Relaxed point defects in SrCaO4 (P21/c)

Each is one defect in a periodic cell, named by the atoms that it adds and removes. Nearby atoms may have rearranged, and its site needn't be the most stable one. Unless it was free, the lattice is the bulk crystal's, which may come from another functional.

O in place of one Ca atom (Ca15O65Sr16, charge +2, atomic moments summing to 1.7 μB), loosely relaxed in r2SCAN:
96
Lattice="0.1344 7.1626 -7.0821 0.1344 -7.1626 -7.0821 -12.5347 0 0.0142" pbc="T T T"
O -7.561 0.444 -13.188
O -9.983 0.845 -13.196
O -6.974 -0.309 -12.268
Ca -4.416 -0.497 -11.597
O -2.177 -0.972 -11.545
Sr -10.694 -0.877 -11.48
O -0.698 -0.846 -11.529
O -2.204 2.598 -11.542
Sr -10.691 2.652 -11.495
O -7.953 -1.044 -11.401
O -8.047 2.36 -11.182
O -4.03 -2.337 -10.073
O -4.058 1.239 -10.05
Ca -7.535 -2.972 -9.806
Sr -1.457 -2.684 -9.771
Sr -1.46 0.903 -9.766
O -11.288 -2.735 -9.691
O -9.806 -2.56 -9.684
O -11.39 0.848 -9.678
O -9.904 0.976 -9.703
O -11.386 4.42 -9.696
O -5.264 0.484 -9.571
Ca -7.618 0.568 -9.614
Ca -7.622 4.176 -9.603
O -9.904 4.561 -9.605
O -5.212 -3.052 -9.487
O -5.275 4.14 -9.481
O -7.052 -1.297 -8.265
O -7.042 -4.799 -8.223
O -7.012 2.33 -8.238
Ca -4.596 -4.828 -7.98
O -0.763 -4.521 -8.035
O -2.251 -4.386 -8.011
Ca -4.624 -1.255 -8.022
O -0.768 -0.954 -8
O -2.258 -0.824 -8.026
Ca -4.62 2.32 -8.015
O -0.798 2.622 -7.987
O -2.285 2.759 -8.014
Ca -4.578 5.938 -7.988
O -7.109 6.016 -8.049
O -0.781 6.169 -8.009
Sr -10.719 -4.508 -7.869
Sr -10.743 -0.882 -7.906
Sr -10.783 2.681 -7.904
Sr -10.871 6.297 -7.882
O -8.112 -4.157 -7.668
O -8.215 2.995 -7.654
O -8.179 -0.541 -7.626
O -8.172 6.688 -7.414
O -3.961 -6.61 -6.545
O -4.084 -2.999 -6.511
O -4.105 0.545 -6.541
O -4.127 4.148 -6.496
Sr -1.505 -6.262 -6.239
O -11.603 -6.224 -6.171
O -11.451 -2.651 -6.157
Sr -1.527 -2.675 -6.241
Sr -1.535 0.877 -6.23
Sr -1.534 4.456 -6.222
Ca -7.665 4.631 -6.17
O -9.96 -2.746 -6.135
Ca -7.636 -2.313 -6.146
O -9.98 0.832 -6.116
O -11.471 0.922 -6.134
Ca -7.643 1.226 -6.143
O -9.969 4.436 -6.119
O -11.459 4.488 -6.143
O -5.106 -5.884 -5.962
O -5.282 -2.312 -5.931
O -5.271 1.278 -5.944
O -5.313 4.886 -5.942
O -7.076 -0.507 -4.67
O -7.057 3.041 -4.677
O -7.118 -4.147 -4.637
Ca -4.66 -4.114 -4.484
O -2.34 -0.974 -4.466
Ca -4.684 -0.529 -4.467
O -2.332 2.604 -4.473
Ca -4.661 3.039 -4.457
O -0.856 -4.391 -4.445
Sr -10.791 -0.926 -4.359
O -0.85 -0.839 -4.438
Sr -10.815 2.656 -4.37
O -0.844 2.742 -4.445
O -8.241 2.351 -4.077
O -8.2 -1.271 -4.039
O -4.203 -2.339 -2.952
O -4.178 1.228 -2.954
Sr -1.617 -2.69 -2.687
Ca -7.701 0.582 -2.654
Sr -1.609 0.91 -2.693
O -11.509 0.859 -2.615
O -10.019 0.898 -2.522
O -5.363 0.524 -2.365
O -2.39 -0.834 -0.945

O in place of one Ca atom (Ca15O65Sr16, charge -2), loosely relaxed in r2SCAN:
96
Lattice="0.1344 7.1626 -7.0821 0.1344 -7.1626 -7.0821 -12.5347 0 0.0142" pbc="T T T"
O -3.842 0.527 -13.585
Sr -1.396 0.862 -13.287
O -10.048 0.618 -13.109
O -2.19 -1.027 -11.576
Sr -10.462 2.577 -11.557
O -2.225 2.571 -11.594
O -0.711 -0.827 -11.484
Ca -4.559 -0.492 -11.548
Sr -10.705 -0.988 -11.415
O -8.24 -1.151 -11.266
O -6.77 -1.048 -11.314
O -8.095 2.473 -10.989
O -3.967 -2.311 -10.066
O -3.976 1.257 -10.034
Ca -7.451 -2.872 -9.916
O -11.46 4.219 -9.907
Ca -7.541 0.592 -9.77
O -11.425 0.803 -9.758
Sr -1.458 0.94 -9.774
O -11.454 -2.82 -9.686
Sr -1.475 -2.654 -9.746
O -9.969 -2.619 -9.602
O -9.945 0.962 -9.593
Ca -7.572 4.219 -9.589
O -10.048 4.622 -9.578
O -5.106 -3.085 -9.467
O -5.155 0.533 -9.452
O -5.092 4.087 -9.409
O -6.902 -4.743 -8.528
O -7.013 -1.247 -8.237
O -6.998 2.316 -8.175
O -6.867 5.952 -8.202
O -2.284 -4.354 -8.054
O -2.287 -0.747 -8.069
O -8.09 -4.057 -7.982
Ca -4.652 -1.276 -8.004
Ca -4.627 2.313 -7.977
Sr -10.715 2.74 -7.966
O -2.251 2.794 -8.042
Ca -4.58 5.907 -7.98
O -0.746 6.118 -7.977
Ca -4.677 -4.888 -7.942
O -0.802 -4.567 -7.948
Sr -10.68 -4.479 -7.867
O -0.811 -0.981 -7.946
Sr -10.713 -0.866 -7.915
O -0.774 2.572 -7.927
Sr -10.738 6.328 -7.894
O -8.193 -0.566 -7.622
O -8.172 3.059 -7.601
O -8.443 -4.595 -6.718
O -4.087 -3.03 -6.506
O -4.078 0.532 -6.499
O -4.025 4.116 -6.506
O -11.621 -6.161 -6.231
Sr -1.562 -2.74 -6.216
O -11.621 -2.469 -6.209
Sr -1.53 0.848 -6.217
O -11.493 1.03 -6.226
Ca -7.641 1.239 -6.165
Sr -1.515 4.44 -6.226
O -11.492 4.557 -6.207
Ca -7.615 4.978 -6.184
O -10.145 -2.7 -6.129
Ca -7.643 -2.485 -6.103
O -10.023 0.778 -6.08
O -10.015 4.331 -6.076
O -5.167 -5.916 -5.92
O -5.258 -2.288 -5.928
O -5.243 1.275 -5.909
O -5.197 4.848 -5.922
O -7.081 3.088 -4.768
O -7.086 -0.532 -4.68
O -2.33 -1.008 -4.545
O -2.324 2.563 -4.515
O -0.87 -4.402 -4.424
Ca -4.76 -4.121 -4.441
O -7.025 -3.985 -4.401
Sr -10.815 -0.95 -4.368
O -0.863 -0.757 -4.362
Ca -4.708 -0.541 -4.439
Sr -10.774 2.646 -4.371
O -0.847 2.787 -4.396
Ca -4.693 3.066 -4.443
O -8.242 2.361 -4.151
O -8.284 -1.226 -4.105
O -4.103 -2.323 -2.977
O -4.121 1.246 -2.981
Sr -1.603 -2.67 -2.71
Sr -1.611 0.929 -2.663
Ca -7.699 0.545 -2.594
O -11.557 0.802 -2.647
O -10.078 1.027 -2.556
O -5.278 0.494 -2.391
O -8.445 -0.962 -0.956
O -2.354 -0.807 -0.968

O in place of one Ca atom (Ca15O65Sr16, charge -4), relaxed in r2SCAN:
96
Lattice="0.1344 7.1626 -7.0821 0.1344 -7.1626 -7.0821 -12.5347 0 0.0142" pbc="T T T"
O -3.834 0.529 -13.6
Sr -1.372 0.767 -13.222
O -10.115 0.558 -12.999
O -2.081 -1.191 -11.796
Ca -4.52 -0.509 -11.559
Sr -10.487 2.526 -11.562
Sr -10.736 -1.076 -11.338
O -8.254 -1.142 -11.26
O -6.782 -1.02 -11.328
O -0.776 -0.647 -11.261
O -8.098 2.469 -10.992
O -3.966 -2.316 -10.089
O -3.957 1.215 -10.095
O -11.391 -3.007 -9.904
Ca -7.482 -2.86 -9.912
O -11.442 4.202 -9.893
Sr -1.455 -2.585 -9.806
Ca -7.533 0.58 -9.758
O -11.374 0.822 -9.81
O -9.903 0.985 -9.583
Ca -7.518 4.192 -9.574
O -5.1 -3.091 -9.477
O -5.142 0.515 -9.493
Sr -1.404 1.166 -9.546
O -5.126 4.114 -9.457
O -10.076 -2.451 -9.392
O -6.885 -4.74 -8.503
O -6.955 -1.272 -8.296
O -2.453 2.99 -8.278
O -6.972 2.3 -8.187
O -6.867 5.962 -8.195
O -2.274 -4.295 -8.137
O -2.291 -0.772 -8.138
Ca -4.645 -4.892 -7.955
O -8.077 -4.038 -7.973
Ca -4.641 -1.283 -8.024
Ca -4.562 2.342 -8.029
Sr -10.571 2.821 -7.995
Ca -4.562 5.879 -7.979
O -0.832 -4.622 -7.866
Sr -10.741 -4.359 -7.933
O -0.834 -1.04 -7.892
O -0.775 6.101 -7.935
Sr -10.69 -0.605 -7.717
O -8.112 -0.608 -7.622
O -8.101 3.081 -7.582
O -0.349 2.185 -7.482
O -8.499 -4.627 -6.752
O -11.887 1.383 -6.644
O -4.092 -3.038 -6.511
O -4.15 0.509 -6.522
O -4.095 4.142 -6.496
Sr -1.504 4.175 -6.402
O -11.601 -6.087 -6.326
O -11.608 -2.436 -6.251
Sr -1.537 -2.79 -6.221
Sr -1.692 0.76 -6.19
O -11.484 4.62 -6.247
Ca -7.628 4.984 -6.171
O -10.153 -2.731 -6.083
Ca -7.669 -2.484 -6.097
Ca -7.679 1.209 -6.12
O -10.021 4.363 -6.026
O -5.164 -5.922 -5.936
O -5.277 -2.309 -5.943
O -5.265 1.288 -5.897
O -5.252 4.88 -5.884
O -9.785 0.588 -5.828
O -7.074 3.116 -4.735
O -2.331 -4.596 -4.574
O -2.357 -1.04 -4.56
O -7.078 -0.569 -4.637
Sr -10.796 2.42 -4.595
Ca -4.751 -0.522 -4.46
O -2.352 2.543 -4.522
Ca -4.694 3.072 -4.457
O -0.858 -4.367 -4.366
Ca -4.736 -4.136 -4.446
O -7.013 -4.027 -4.427
O -0.894 -0.737 -4.365
Sr -10.737 -0.995 -4.345
O -0.881 2.768 -4.338
O -8.24 2.415 -4.097
O -8.219 -1.306 -4.02
O -4.176 -2.273 -3.044
O -4.128 1.236 -2.986
Sr -1.68 -2.611 -2.725
O -11.567 0.769 -2.701
Sr -1.589 0.988 -2.654
Ca -7.728 0.554 -2.594
O -10.171 -2.507 -2.481
O -10.109 1.048 -2.497
O -5.287 0.493 -2.381
O -2.36 -0.742 -1.027
O -8.436 -0.915 -0.913
Sr -10.873 -0.774 -0.795

O in place of one Ca atom (Ca15O65Sr16, charge +1, atomic moments summing to 0.9 μB), loosely relaxed in r2SCAN:
96
Lattice="0.1344 7.1626 -7.0821 0.1344 -7.1626 -7.0821 -12.5347 0 0.0142" pbc="T T T"
O -7.557 0.451 -13.212
O -9.985 0.822 -13.221
O -6.984 -0.31 -12.281
Ca -4.427 -0.492 -11.589
O -2.176 -0.981 -11.537
Sr -10.686 -0.866 -11.487
O -0.697 -0.842 -11.532
Sr -10.617 2.643 -11.492
O -2.217 2.596 -11.535
O -7.958 -1.043 -11.413
O -8.101 2.385 -11.082
O -4.009 -2.326 -10.077
O -4.045 1.247 -10.041
Ca -7.531 -2.982 -9.772
Sr -1.457 -2.672 -9.762
Sr -1.459 0.905 -9.773
O -11.302 -2.74 -9.689
O -9.822 -2.534 -9.738
O -11.415 0.832 -9.68
O -9.927 0.94 -9.684
Ca -7.593 4.132 -9.684
O -11.392 4.393 -9.723
O -5.248 0.486 -9.559
Ca -7.609 0.61 -9.637
O -9.92 4.618 -9.572
O -5.184 -3.053 -9.49
O -5.24 4.144 -9.43
O -7.026 -4.794 -8.308
O -7.031 -1.269 -8.273
O -6.984 2.331 -8.185
O -7.102 5.999 -8.063
Ca -4.632 -4.839 -7.969
O -0.773 -4.515 -8.041
O -2.265 -4.369 -8.024
Ca -4.627 -1.256 -8.016
O -0.768 -0.963 -7.983
O -2.257 -0.811 -8.026
Ca -4.614 2.321 -8.004
O -0.792 2.621 -7.982
O -2.278 2.776 -8.006
Ca -4.583 5.922 -7.983
O -0.784 6.149 -8.01
Sr -10.677 -4.503 -7.876
Sr -10.724 -0.896 -7.911
Sr -10.764 2.673 -7.918
Sr -10.878 6.286 -7.885
O -8.109 -4.124 -7.71
O -8.224 2.98 -7.668
O -8.176 -0.545 -7.631
O -8.163 6.669 -7.42
O -3.964 -6.633 -6.555
O -4.089 -3.006 -6.512
O -4.09 0.546 -6.535
O -4.113 4.146 -6.473
O -11.609 -6.217 -6.171
Sr -1.511 -6.239 -6.236
O -11.465 -2.664 -6.152
Sr -1.548 -2.696 -6.222
Sr -1.537 0.873 -6.226
Sr -1.541 4.464 -6.22
Ca -7.659 4.623 -6.188
O -9.972 -2.734 -6.128
Ca -7.627 -2.364 -6.142
O -9.99 0.824 -6.113
O -11.48 0.94 -6.137
Ca -7.635 1.207 -6.15
O -9.979 4.426 -6.114
O -11.47 4.495 -6.136
O -5.075 -5.881 -5.927
O -5.273 -2.287 -5.935
O -5.255 1.278 -5.932
O -5.304 4.883 -5.929
O -7.073 -0.516 -4.673
O -7.057 3.035 -4.676
O -7.132 -4.095 -4.631
Ca -4.743 -4.103 -4.468
O -2.337 -0.972 -4.477
Ca -4.685 -0.527 -4.464
O -2.333 2.596 -4.472
O -0.86 -4.393 -4.436
Sr -10.788 -0.928 -4.365
O -0.848 -0.831 -4.432
Sr -10.813 2.663 -4.365
O -0.847 2.751 -4.44
Ca -4.671 3.037 -4.446
O -8.256 2.347 -4.106
O -8.228 -1.239 -4.05
O -4.187 -2.338 -2.954
O -4.172 1.227 -2.947
Sr -1.63 -2.69 -2.701
Ca -7.692 0.58 -2.652
Sr -1.623 0.897 -2.681
O -11.519 0.851 -2.617
O -10.027 0.907 -2.536
O -5.351 0.504 -2.369
O -2.392 -0.834 -0.942

O in place of one Ca atom (Ca15O65Sr16, charge -1, atomic moments summing to 0.9 μB), loosely relaxed in r2SCAN:
96
Lattice="0.1344 7.1626 -7.0821 0.1344 -7.1626 -7.0821 -12.5347 0 0.0142" pbc="T T T"
O -3.858 0.528 -13.592
Sr -1.401 0.865 -13.301
O -9.983 0.769 -13.237
O -2.197 -1.012 -11.562
Ca -4.557 -0.504 -11.55
O -2.223 2.569 -11.585
Sr -10.68 -0.928 -11.478
O -0.714 -0.839 -11.496
Sr -10.494 2.593 -11.542
O -8.242 -1.138 -11.261
O -6.768 -1.077 -11.274
O -8.02 2.446 -10.969
O -4.001 -2.335 -10.052
O -3.984 1.249 -10.033
Ca -7.495 -2.892 -9.91
O -11.474 4.237 -9.905
Sr -1.48 -2.671 -9.763
O -11.399 0.807 -9.762
Sr -1.451 0.919 -9.773
O -11.426 -2.783 -9.725
Ca -7.538 0.531 -9.711
O -9.939 -2.655 -9.576
O -9.919 0.994 -9.625
O -5.147 -3.098 -9.454
O -5.164 0.529 -9.453
O -5.146 4.079 -9.461
Ca -7.605 4.287 -9.522
O -6.997 -4.737 -8.492
O -7.045 -1.316 -8.204
O -7.017 2.339 -8.197
O -6.858 6.012 -8.176
O -0.813 -4.573 -7.975
O -2.292 -4.355 -8.048
Ca -4.65 -1.282 -8.004
O -0.798 -0.985 -7.965
O -2.28 -0.781 -8.048
Ca -4.63 2.318 -7.987
O -0.773 2.584 -7.959
Sr -10.733 2.73 -7.96
O -2.255 2.777 -8.039
Ca -4.585 5.909 -7.993
O -0.757 6.135 -8.017
Ca -4.685 -4.895 -7.949
Sr -10.805 -4.482 -7.887
Sr -10.72 -0.86 -7.939
O -8.129 -4.25 -7.721
O -8.187 -0.536 -7.622
O -8.177 3.087 -7.599
O -4.099 -3.032 -6.499
O -4.084 0.532 -6.508
O -4.038 4.122 -6.528
O -8.015 -4.643 -6.41
O -11.611 -6.236 -6.171
O -10.043 -2.744 -6.151
Sr -1.551 -2.723 -6.224
O -11.527 -2.56 -6.23
Sr -1.54 0.866 -6.235
O -11.491 1 -6.208
Ca -7.645 1.29 -6.169
Sr -1.522 4.447 -6.229
O -11.493 4.565 -6.214
Ca -7.612 4.998 -6.171
Ca -7.638 -2.308 -6.091
O -10.014 0.78 -6.1
O -10.013 4.362 -6.087
O -5.184 -5.923 -5.925
O -5.271 -2.299 -5.913
O -5.253 1.273 -5.924
O -5.205 4.854 -5.933
O -7.085 3.105 -4.763
O -7.097 -0.49 -4.682
Ca -4.717 -4.134 -4.458
O -2.337 -0.993 -4.51
O -2.329 2.583 -4.509
Ca -4.696 3.066 -4.458
O -0.869 -4.408 -4.44
O -7.074 -3.981 -4.417
Sr -10.834 -0.945 -4.395
O -0.858 -0.791 -4.421
Ca -4.703 -0.526 -4.448
Sr -10.784 2.658 -4.379
O -0.845 2.764 -4.423
O -8.246 2.37 -4.154
O -8.282 -1.204 -4.098
O -4.13 -2.334 -2.98
O -4.132 1.253 -2.988
Sr -1.605 -2.691 -2.711
O -11.562 0.798 -2.653
Sr -1.626 0.921 -2.687
O -10.178 -2.567 -2.563
Ca -7.722 0.547 -2.614
O -10.088 1.052 -2.556
O -5.299 0.512 -2.403
O -8.455 -1.005 -1.001
O -2.369 -0.813 -0.97
Sr -10.881 -0.853 -0.84

O in place of one Ca atom (Ca15O65Sr16, charge -5, atomic moments summing to 0.9 μB), loosely relaxed in r2SCAN:
96
Lattice="0.1344 7.1626 -7.0821 0.1344 -7.1626 -7.0821 -12.5347 0 0.0142" pbc="T T T"
O -3.839 0.516 -13.607
Sr -1.367 0.771 -13.23
O -10.088 0.554 -12.964
O -2.066 -1.197 -11.817
Ca -4.515 -0.506 -11.569
Sr -10.503 2.535 -11.552
Sr -10.755 -1.07 -11.327
O -8.261 -1.145 -11.266
O -6.789 -1.01 -11.339
O -0.79 -0.622 -11.243
O -8.113 2.484 -10.975
O -3.965 -2.309 -10.098
O -3.966 1.215 -10.097
O -11.374 -3.001 -9.901
Ca -7.483 -2.86 -9.916
O -11.454 4.145 -9.876
Sr -1.458 -2.576 -9.806
Ca -7.544 0.581 -9.761
O -11.378 0.816 -9.79
O -9.909 0.996 -9.562
Ca -7.531 4.198 -9.55
O -5.1 -3.086 -9.494
O -5.153 0.513 -9.502
Sr -1.417 1.224 -9.52
O -10.069 4.646 -9.524
O -10.071 -2.43 -9.377
O -5.181 4.079 -9.418
O -6.866 -4.739 -8.517
O -2.457 3.088 -8.37
O -6.96 -1.254 -8.318
O -2.273 -0.768 -8.153
O -6.988 2.284 -8.181
O -6.857 5.986 -8.165
O -2.266 -4.296 -8.132
O -8.321 6.13 -8.068
Ca -4.629 -4.91 -7.976
Ca -4.633 -1.278 -8.023
Ca -4.541 2.35 -8.038
Sr -10.599 2.815 -7.966
Ca -4.547 5.86 -8.003
O -0.821 -4.626 -7.884
Sr -10.744 -4.346 -7.921
O -8.01 -4.001 -7.938
O -0.821 -1.064 -7.899
O -0.771 6.12 -7.925
Sr -10.712 -0.605 -7.689
O -8.118 -0.616 -7.618
O -8.112 3.07 -7.571
O -0.405 2.151 -7.444
O -8.516 -4.691 -6.803
O -4.136 -3.079 -6.567
O -4.151 0.547 -6.558
O -11.913 1.373 -6.631
O -4.093 4.146 -6.492
Sr -1.514 4.149 -6.453
O -11.576 -6.096 -6.297
O -11.484 4.634 -6.256
Sr -1.568 -2.787 -6.218
O -11.581 -2.497 -6.249
Ca -7.632 4.975 -6.169
O -10.117 -2.715 -6.054
Ca -7.682 -2.492 -6.076
Sr -1.66 0.623 -6.067
Ca -7.677 1.205 -6.119
O -5.304 -2.334 -5.989
O -10.033 4.348 -5.984
O -5.16 -5.923 -5.939
O -5.271 1.311 -5.92
O -5.256 4.876 -5.883
O -9.787 0.599 -5.827
O -2.612 -1.203 -4.72
O -7.068 3.123 -4.743
O -2.345 -4.626 -4.598
O -7.084 -0.574 -4.643
Sr -10.818 2.386 -4.572
Ca -4.731 -4.116 -4.451
Ca -4.743 -0.533 -4.501
O -2.328 2.553 -4.536
Ca -4.679 3.065 -4.464
O -0.878 -4.374 -4.378
O -7.026 -4.027 -4.427
Sr -10.757 -0.996 -4.317
O -0.867 2.819 -4.329
O -0.597 -0.59 -4.239
O -8.23 2.417 -4.1
O -8.217 -1.307 -4.009
O -4.272 -2.286 -3.043
O -4.122 1.237 -3.003
Sr -1.686 -2.487 -2.841
Sr -1.557 0.985 -2.677
Ca -7.713 0.544 -2.592
O -11.466 0.839 -2.612
O -5.281 0.495 -2.395
O -10.007 1.121 -2.445
O -2.355 -0.717 -1.029
Sr -10.864 -0.749 -0.78
